Relaxed structures: Fd-3m Si(111) on P3121 GaPO4(0001)

7 cells of Si(111) on 4 of GaPO4(0001), with [3-1-2] along [2-1-10]; the film is strained by −4.7% and −4.7% in the plane and +2.6% along its normal. The learned potential PET-MAD placed the film on the substrate, for up to three pairs of terminations. DFT then relaxed up to 6 Å on each side of the interface, with the rest of the substrate held and the rest of the film rigid, and the same atoms of each slab alone.

The interface (Ga24H7O96P24Si112), relaxed in r2SCAN+rVV10:
263
Lattice="-4.8423 8.3872 0 -4.8423 -8.3872 0 0 0 61.44" pbc="T T F"
O -3.885 -2.095 6.84
O -1.464 2.099 6.84
O -6.316 2.332 7.094
O -3.895 6.525 7.094
O -4.115 -6.561 8.123
P -5.679 -6.438 8.139
O -1.693 -2.368 8.123
P -3.258 -2.245 8.139
Ga -7.645 3.088 8.109
Ga -5.223 7.281 8.109
O -6.507 -2.677 8.208
O -4.086 1.517 8.208
P -7.957 -2.513 8.299
P -5.536 1.681 8.299
O -3.637 -3.768 8.78
O -6.322 0.438 8.765
O -1.215 0.425 8.78
O -3.901 4.631 8.765
O -6.059 -5.518 9.325
O -3.638 -1.324 9.325
O -8.521 -1.362 9.401
O -6.099 2.831 9.401
Ga -5.096 -4.139 10.019
Ga -2.675 0.055 10.019
Ga -7.442 -0.014 10.11
Ga -5.021 4.179 10.11
O -6.072 -2.844 10.793
O -8.468 1.325 10.793
O -3.651 1.35 10.793
O -6.047 5.518 10.793
O -4.105 -4.752 11.497
O -1.684 -0.558 11.497
O -6.518 -0.537 11.591
O -4.097 3.657 11.591
P -3.514 -6.086 11.98
P -5.935 -1.893 11.98
P -1.093 -1.892 11.98
P -3.514 2.301 11.98
O -4.468 -1.696 12.373
O -6.889 2.497 12.373
O -2.047 2.497 12.373
O -4.468 6.691 12.373
O -4.245 -6.685 13.186
O -6.666 -2.492 13.186
O -1.823 -2.492 13.186
O -4.245 1.702 13.186
Ga -3.517 -2.295 13.819
Ga -5.938 1.898 13.819
Ga -1.096 1.898 13.819
Ga -3.517 6.092 13.819
O -4.194 -3.86 14.452
O -6.615 0.333 14.452
O -1.773 0.333 14.452
O -4.194 4.527 14.452
O -5.982 -5.366 15.265
O -8.403 -1.172 15.265
O -3.561 -1.172 15.265
O -5.982 3.021 15.265
P -5.078 -4.194 15.657
P -7.499 0 15.657
P -2.657 0 15.657
P -5.078 4.194 15.657
O -5.982 -3.021 16.05
O -8.403 1.172 16.05
O -3.561 1.172 16.05
O -5.982 5.366 16.05
O -4.194 -4.527 16.863
O -6.615 -0.333 16.863
O -1.773 -0.333 16.863
O -4.194 3.86 16.863
Ga -3.517 -6.092 17.496
Ga -5.938 -1.898 17.496
Ga -1.096 -1.898 17.496
Ga -3.517 2.295 17.496
O -4.245 -1.702 18.129
O -6.666 2.492 18.129
O -1.823 2.492 18.129
O -4.245 6.685 18.129
O -4.468 -6.691 18.942
O -6.889 -2.497 18.942
O -2.047 -2.497 18.942
O -4.468 1.696 18.942
P -3.514 -2.301 19.334
P -5.935 1.893 19.334
P -1.093 1.892 19.334
P -3.514 6.086 19.334
O -4.077 -3.67 19.727
O -6.498 0.524 19.727
O -1.656 0.524 19.727
O -4.077 4.718 19.727
O -6.089 -5.562 20.54
O -8.51 -1.369 20.54
O -3.668 -1.369 20.54
O -6.089 2.825 20.54
Ga -5.072 -4.194 21.173
Ga -7.493 0 21.173
Ga -2.65 0 21.173
Ga -5.072 4.194 21.173
O -6.089 -2.825 21.806
O -8.51 1.369 21.806
O -3.668 1.369 21.806
O -6.089 5.562 21.806
O -4.077 -4.718 22.619
O -6.499 -0.524 22.619
O -1.656 -0.524 22.619
O -4.077 3.67 22.619
P -3.557 -6.101 23.024
P -5.914 -1.892 23.014
P -5.906 6.501 22.988
P -3.629 2.262 23.067
O -4.421 6.677 23.282
O -4.431 -1.773 23.43
O -6.961 2.516 23.492
O -2.209 2.399 23.655
O -4.366 -6.771 24.116
O -1.751 -2.488 24.225
O -6.654 -2.424 24.246
O -4.535 1.675 24.156
Ga -3.459 -2.481 24.828
Ga -8.329 -1.999 24.812
Ga -1.123 1.651 24.931
Ga -6.032 2.258 25.05
O -3.723 -4.167 25.494
O -1.813 0.075 25.593
O -8.77 -0.506 25.769
O -3.901 4.96 25.81
O -7.235 1.441 26.154
O -3.797 -1.295 26.297
O -5.603 3.352 26.439
O -5.368 -5.86 26.455
P -4.599 -4.564 26.708
P -2.885 -0.061 26.668
P -7.735 0.123 26.699
O -3.726 1.211 26.7
O -6.576 -0.857 26.77
P -5.058 4.741 26.803
O -5.624 -3.46 26.929
O -6.045 5.803 27.038
Ga -5.352 -1.815 27.729
O -3.646 -4.736 27.927
O -8.449 0.385 28.041
O -2.315 -0.327 28.067
Ga -3.642 2.348 28.242
O -4.255 4.408 28.181
Si -3.277 -4.489 29.588
Si -2.37 -0.733 29.736
Si -8.579 0.372 29.733
Si -1.847 2.775 29.794
Si -4.453 4.99 29.831
Si -5.127 1.629 29.929
Si -5.752 -1.936 30.017
Si -1.778 -2.865 30.332
Si -7.959 -1.659 30.558
Si -0.967 0.822 30.618
Si -7.258 2.014 30.589
Si -5.235 -4.052 30.657
Si -4.369 -0.333 30.801
Si -3.773 3.139 31.005
Si -1.731 -2.812 32.795
Si -7.961 -1.605 32.932
Si -5.171 -4.032 33.001
Si -0.993 0.771 32.975
Si -7.256 2.001 32.955
Si -4.459 -0.405 33.101
Si -3.793 3.216 33.254
Si -3.754 -2.438 33.843
Si -6.581 -0.005 33.842
Si -5.199 7.133 33.815
Si -4.474 -6.021 33.87
Si -7.211 -3.541 33.895
Si -3.049 1.176 33.912
Si -5.933 3.63 33.861
Si -4.515 -5.995 36.209
Si -7.282 -3.599 36.209
Si -3.823 -2.4 36.209
Si -6.59 -0.004 36.209
Si -3.131 1.194 36.209
Si -5.898 3.59 36.209
Si -5.206 7.185 36.209
Si -3.131 -4.397 37.081
Si -5.898 -2.001 37.081
Si -2.439 -0.803 37.081
Si -8.665 0.395 37.081
Si -5.206 1.594 37.081
Si -1.748 2.792 37.081
Si -4.515 5.188 37.081
Si -3.131 -4.397 39.426
Si -5.898 -2.001 39.426
Si -2.439 -0.803 39.426
Si -8.665 0.395 39.426
Si -5.206 1.594 39.426
Si -1.748 2.792 39.426
Si -4.515 5.188 39.426
Si -5.206 -3.998 40.298
Si -1.748 -2.8 40.298
Si -7.973 -1.602 40.298
Si -4.515 -0.403 40.298
Si -1.056 0.795 40.298
Si -7.282 1.993 40.298
Si -3.823 3.191 40.298
Si -5.206 -3.998 42.643
Si -1.748 -2.8 42.643
Si -7.973 -1.601 42.643
Si -4.515 -0.403 42.643
Si -1.056 0.795 42.643
Si -7.282 1.993 42.643
Si -3.823 3.191 42.643
Si -4.515 -5.995 43.514
Si -7.282 -3.599 43.514
Si -3.823 -2.4 43.514
Si -6.59 -0.004 43.514
Si -3.131 1.194 43.514
Si -5.898 3.59 43.514
Si -5.206 7.185 43.514
Si -4.515 -5.995 45.86
Si -7.282 -3.599 45.86
Si -3.823 -2.4 45.86
Si -6.59 -0.004 45.86
Si -3.131 1.194 45.86
Si -5.898 3.59 45.86
Si -5.206 7.185 45.86
Si -3.131 -4.397 46.731
Si -5.898 -2.001 46.731
Si -2.439 -0.803 46.731
Si -8.665 0.395 46.731
Si -5.206 1.594 46.731
Si -1.748 2.792 46.731
Si -4.515 5.188 46.731
Si -3.13 -4.388 49.07
Si -5.897 -1.992 49.07
Si -2.438 -0.794 49.07
Si -8.664 0.404 49.07
Si -5.205 1.602 49.07
Si -1.746 2.801 49.07
Si -4.513 5.197 49.07
Si -5.205 -3.988 49.937
Si -1.746 -2.79 49.937
Si -7.972 -1.592 49.937
Si -4.513 -0.394 49.937
Si -1.054 0.805 49.937
Si -7.28 2.003 49.937
Si -3.821 3.201 49.937
Si -5.205 -3.983 52.273
Si -1.747 -2.785 52.273
Si -7.973 -1.587 52.273
Si -4.514 -0.389 52.273
Si -1.055 0.809 52.273
Si -7.281 2.007 52.273
Si -3.822 3.206 52.273
Si -4.514 -5.979 53.119
Si -7.281 -3.583 53.119
Si -3.822 -2.385 53.119
Si -6.589 0.011 53.119
Si -3.131 1.21 53.119
Si -5.897 3.606 53.119
Si -5.206 7.2 53.119
H -4.513 -5.975 54.612
H -7.28 -3.579 54.612
H -3.821 -2.38 54.612
H -6.588 0.016 54.612
H -3.13 1.214 54.612
H -5.897 3.61 54.612
H -5.205 7.205 54.612

The strained slab of Fd-3m Si(111) alone (H7Si112), relaxed in r2SCAN+rVV10:
119
Lattice="-4.8423 8.3872 0 -4.8423 -8.3872 0 0 0 38.4" pbc="T T F"
Si -1.498 1.745 6.16
Si -7.513 3.165 6.3
Si -8.311 -0.322 6.694
Si -4.884 -5.001 6.788
Si -3.307 2.353 7.378
Si -6.439 4.671 7.622
Si -4.945 0.832 7.68
Si -0.583 0.331 7.808
Si -7.177 1.391 7.806
Si -1.964 -1.532 7.891
Si -4.222 -1.287 7.881
Si -5.584 -3.147 7.995
Si -7.715 -2.153 8.037
Si -4.197 4.345 7.955
Si -1.754 -2.762 10.088
Si -4.474 -0.371 10.148
Si -0.941 0.794 10.104
Si -7.244 1.958 10.104
Si -3.795 3.258 10.092
Si -5.184 -3.935 10.201
Si -7.911 -1.641 10.29
Si -4.453 -5.972 11.012
Si -3.044 1.227 10.963
Si -5.887 3.591 10.998
Si -7.241 -3.632 11.123
Si -3.78 -2.366 11.082
Si -6.541 0.009 11.067
Si -5.175 7.18 11.055
Si -4.455 -6.018 13.392
Si -7.222 -3.622 13.392
Si -3.763 -2.424 13.392
Si -6.53 -0.028 13.392
Si -3.071 1.17 13.392
Si -5.838 3.567 13.392
Si -5.147 7.161 13.392
Si -3.071 -4.421 14.264
Si -5.838 -2.025 14.264
Si -2.38 -0.826 14.264
Si -8.606 0.372 14.264
Si -5.147 1.57 14.264
Si -1.688 2.768 14.264
Si -4.455 5.164 14.264
Si -3.071 -4.421 16.609
Si -5.838 -2.025 16.609
Si -2.38 -0.826 16.609
Si -8.606 0.372 16.609
Si -5.147 1.57 16.609
Si -1.688 2.768 16.609
Si -4.455 5.164 16.609
Si -5.147 -4.022 17.481
Si -1.688 -2.823 17.481
Si -7.914 -1.625 17.481
Si -4.455 -0.427 17.481
Si -0.996 0.771 17.481
Si -7.222 1.969 17.481
Si -3.763 3.167 17.481
Si -5.147 -4.022 19.826
Si -1.688 -2.823 19.826
Si -7.914 -1.625 19.826
Si -4.455 -0.427 19.826
Si -0.996 0.771 19.826
Si -7.222 1.969 19.826
Si -3.763 3.167 19.826
Si -4.455 -6.018 20.698
Si -7.222 -3.622 20.698
Si -3.763 -2.424 20.698
Si -6.53 -0.028 20.698
Si -3.071 1.17 20.698
Si -5.838 3.567 20.698
Si -5.147 7.161 20.698
Si -4.455 -6.018 23.043
Si -7.222 -3.622 23.043
Si -3.763 -2.424 23.043
Si -6.53 -0.028 23.043
Si -3.071 1.17 23.043
Si -5.838 3.567 23.043
Si -5.147 7.161 23.043
Si -3.071 -4.421 23.914
Si -5.838 -2.025 23.914
Si -2.38 -0.826 23.914
Si -8.606 0.372 23.914
Si -5.147 1.57 23.914
Si -1.688 2.768 23.914
Si -4.455 5.164 23.914
Si -3.07 -4.412 26.253
Si -5.837 -2.016 26.253
Si -2.378 -0.818 26.253
Si -8.604 0.381 26.253
Si -5.146 1.579 26.253
Si -1.687 2.777 26.253
Si -4.454 5.173 26.253
Si -5.145 -4.012 27.12
Si -1.686 -2.813 27.12
Si -7.912 -1.615 27.12
Si -4.453 -0.417 27.12
Si -0.995 0.781 27.12
Si -7.22 1.979 27.12
Si -3.761 3.177 27.12
Si -5.146 -4.007 29.457
Si -1.687 -2.809 29.457
Si -7.913 -1.611 29.457
Si -4.454 -0.413 29.457
Si -0.995 0.786 29.457
Si -7.221 1.984 29.457
Si -3.762 3.182 29.457
Si -4.454 -6.003 30.302
Si -7.221 -3.607 30.302
Si -3.763 -2.409 30.302
Si -6.53 -0.012 30.302
Si -3.071 1.186 30.302
Si -5.838 3.582 30.302
Si -5.146 7.177 30.302
H -4.454 -5.998 31.795
H -7.221 -3.602 31.795
H -3.762 -2.404 31.795
H -6.529 -0.008 31.795
H -3.07 1.19 31.795
H -5.837 3.587 31.795
H -5.145 7.181 31.795
